Relaxed point defects in FeNi8Ca9O18 (C2/m)

Each is one defect in a periodic cell, named by the atoms that it adds and removes. Nearby atoms may have rearranged, and its site needn't be the most stable one. Unless it was free, the lattice is the bulk crystal's, which may come from another functional.

One Ni vacancy (Ca18Fe2Ni15O36, net moment 2 μB), relaxed in r2SCAN+U:
71
Lattice="0 -9.6172 0 -8.3365 4.8086 0.0024 -4.6294 14.4258 -10.0592" pbc="T T T"
Ni -7.391 9.59 -10.051
Ni -7.42 16.018 -10.056
Ni -10.185 17.601 -10.032
O -6.434 4.77 -8.941
O -9.267 6.402 -8.933
O -12.064 8.035 -8.933
O -6.658 7.983 -8.89
O -9.287 9.595 -8.921
O -12.019 10.986 -8.899
O -6.5 11.221 -8.938
O -9.243 12.787 -8.938
O -11.959 14.55 -8.885
Ca -5.562 6.463 -7.651
Ca -5.539 9.559 -7.689
Ca -11.168 12.802 -7.695
Ca -8.36 4.789 -7.604
Ca -5.551 3.146 -7.542
Ca -11.106 6.409 -7.503
Ca -8.366 8 -7.507
Ca -11.1 9.573 -7.456
Ca -8.339 11.188 -7.541
O -10.176 4.774 -6.157
O -4.638 7.991 -6.179
O -10.197 11.22 -6.156
O -4.644 1.574 -6.131
O -7.386 3.247 -6.143
O -4.714 4.804 -6.131
O -7.375 6.333 -6.137
O -10.185 7.988 -6.071
O -7.394 9.596 -6.142
Ni -3.717 -0.029 -5.077
Ni -9.28 3.175 -5.075
Ni -3.7 6.406 -5.06
Ni -6.483 1.538 -5.028
Ni -3.686 3.175 -4.982
Fe -6.483 4.823 -5.028
Ni -9.266 6.406 -4.997
Ni -6.483 8.028 -5.028
Ni -9.249 9.588 -4.98
O -2.781 -1.629 -3.985
O -5.572 -0.022 -3.914
O -8.322 1.574 -3.926
O -2.769 1.603 -3.901
O -5.58 3.247 -3.914
O -8.252 4.804 -3.926
O -2.79 4.774 -3.9
O -5.591 6.333 -3.919
O -8.328 7.991 -3.878
Ca -1.86 -3.208 -2.553
Ca -1.866 -0.044 -2.6
Ca -4.6 -1.617 -2.549
Ca -4.627 1.571 -2.516
Ca -7.415 3.146 -2.515
Ca -4.606 4.789 -2.453
Ca -7.427 -0.058 -2.368
Ca -1.798 3.185 -2.362
Ca -7.404 6.463 -2.406
O -1.007 -4.685 -1.172
O -6.308 -1.634 -1.167
O -0.947 1.369 -1.158
O -3.699 -3.215 -1.124
O -0.902 -1.582 -1.124
O -3.678 -0.022 -1.136
O -6.466 1.603 -1.119
O -3.723 3.17 -1.119
O -6.532 4.77 -1.116
Fe 0 -9.59 0
Ni 0 -3.259 0
Ni -5.546 -3.216 -0.001
Ni -2.781 -1.634 -0.025
Ni -5.575 -0.028 -0.006
